Relaxed structures: F-43m ZnSe(110) on Pbam Bi2Al4O9(010)

2 cells of ZnSe(110) on 1 of Bi2Al4O9(010), with [001] along [001]; the film is strained by +0.6% and −3.6% in the plane and +0.7% along its normal. The learned potential PET-MAD placed the film on the substrate, for up to three pairs of terminations. DFT then relaxed up to 6 Å on each side of the interface, with the rest of the substrate held and the rest of the film rigid, and the same atoms of each slab alone.

The interface (20 Al, 10 Bi, 45 O, 20 Se and 20 Zn atoms), relaxed in r2SCAN+rVV10:
115
Lattice="5.6766 0 0 0 7.6954 0 0 0 56" pbc="T T F"
Bi 5.572 1.95 7.309
O 1.671 2.85 7.556
O 4.438 3.17 8.483
Al 2.818 2.617 8.84
O 0.07 0.734 9.066
O 2.887 0.828 9.129
Al 1.49 7.62 9.994
Al 4.265 7.638 10.003
O 2.351 3.442 10.311
O 2.864 6.432 10.372
O 0.027 6.534 10.455
Bi 0.128 2.687 11.197
Al 2.767 4.877 11.212
O 1.446 0.922 11.549
O 4.269 0.934 11.54
O 4.231 4.781 12.239
O 1.386 4.856 12.33
Al 2.868 1.151 12.624
Bi 5.615 6.415 12.597
O 2.83 2.782 13.251
O 0 2.746 13.385
O 2.838 0 13.939
Al 1.477 3.848 13.939
Al 4.199 3.848 13.939
O 0 4.949 14.494
O 2.838 4.905 14.645
Bi 0 1.285 15.277
Al 2.838 6.551 15.253
O 1.421 2.874 15.609
O 4.256 2.874 15.609
O 1.421 6.722 16.32
O 4.256 6.722 16.32
Al 2.838 2.703 16.677
Bi 0 5.132 16.653
O 2.838 1.058 17.284
O 0 1.102 17.436
Al 1.477 0 17.99
Al 4.199 0 17.99
O 2.838 3.848 17.99
O 0 6.594 18.544
O 2.838 6.638 18.696
Bi 0 2.563 19.327
Al 2.838 4.992 19.303
O 1.421 0.974 19.66
O 4.256 0.974 19.66
O 1.421 4.821 20.371
O 4.256 4.821 20.371
Al 2.838 1.145 20.728
Bi 0 6.411 20.704
O 2.838 2.79 21.335
O 0 2.746 21.487
O 2.838 0 22.041
Al 1.477 3.848 22.041
Al 4.199 3.848 22.041
O 0.015 4.944 22.64
O 2.836 4.908 22.727
Al 2.866 6.537 23.347
Bi 5.625 1.295 23.401
O 1.4 2.842 23.669
O 4.233 2.906 23.739
O 4.263 6.737 24.44
O 1.446 6.765 24.416
Al 2.784 2.812 24.784
Bi 0.114 5.038 24.805
O 0.012 1.166 25.546
O 2.859 1.233 25.597
O 2.462 4.236 25.725
Al 4.246 0.031 25.979
Al 1.479 0.06 25.973
O 0.062 6.864 26.793
O 2.851 6.839 26.88
Al 2.858 5.048 27.221
O 4.458 4.617 27.746
O 1.638 4.604 28.441
Bi 5.662 5.926 28.726
Se 3.634 2.161 30.153
Zn 2.226 4.059 30.259
Se 3.376 6.131 30.669
Zn 2.303 0.489 31.059
Zn 4.723 2.327 32.324
Se 0.658 4.127 32.28
Zn 4.859 6.019 32.544
Se 0.506 0.368 32.56
Se 3.445 2.273 34.422
Zn 1.919 4.152 34.398
Zn 2 0.343 34.495
Se 3.414 6.071 34.496
Se 0.592 0.323 36.463
Zn 4.807 2.247 36.463
Se 0.592 4.171 36.463
Zn 4.807 6.095 36.463
Zn 1.969 0.323 38.474
Se 3.43 2.247 38.473
Zn 1.969 4.171 38.474
Se 3.43 6.095 38.473
Se 0.592 0.323 40.484
Zn 4.807 2.247 40.484
Se 0.592 4.171 40.484
Zn 4.807 6.095 40.484
Zn 1.969 0.323 42.494
Se 3.43 2.247 42.494
Zn 1.969 4.171 42.494
Se 3.43 6.095 42.494
Se 0.612 0.328 44.523
Zn 4.82 2.252 44.473
Se 0.612 4.175 44.523
Zn 4.82 6.1 44.473
Se 3.42 2.255 46.475
Se 3.42 6.102 46.475
Zn 1.946 0.331 46.604
Zn 1.946 4.179 46.604
Zn 5.217 2.255 48.027
Zn 5.217 6.102 48.027
Se 0.718 0.33 48.692
Se 0.718 4.178 48.692

The strained slab of F-43m ZnSe(110) alone (20 Se and 20 Zn atoms), relaxed in r2SCAN+rVV10:
40
Lattice="5.6766 0 0 0 7.6954 0 0 0 32" pbc="T T F"
Se 3.566 2.253 6.785
Se 3.565 6.099 6.785
Zn 2.389 0.329 7.451
Zn 2.389 4.176 7.451
Zn 4.793 2.255 8.874
Zn 4.793 6.101 8.875
Se 0.59 0.329 9.002
Se 0.591 4.178 9.002
Zn 1.989 0.327 11.006
Se 3.457 2.251 10.956
Zn 1.988 4.175 11.005
Se 3.458 6.098 10.956
Se 0.597 0.322 12.986
Zn 4.812 2.245 12.986
Se 0.597 4.169 12.986
Zn 4.812 6.093 12.986
Zn 1.974 0.322 14.996
Se 3.435 2.245 14.996
Zn 1.974 4.169 14.996
Se 3.435 6.093 14.996
Se 0.597 0.322 17.006
Zn 4.812 2.245 17.006
Se 0.597 4.169 17.006
Zn 4.812 6.093 17.006
Zn 1.974 0.322 19.016
Se 3.435 2.245 19.016
Zn 1.974 4.169 19.016
Se 3.435 6.093 19.016
Se 0.617 0.326 21.046
Zn 4.825 2.251 20.995
Se 0.617 4.174 21.046
Zn 4.825 6.098 20.995
Se 3.426 2.253 22.998
Se 3.426 6.101 22.998
Zn 1.952 0.33 23.126
Zn 1.952 4.178 23.126
Zn 5.223 2.253 24.549
Zn 5.223 6.101 24.549
Se 0.723 0.329 25.215
Se 0.723 4.177 25.215
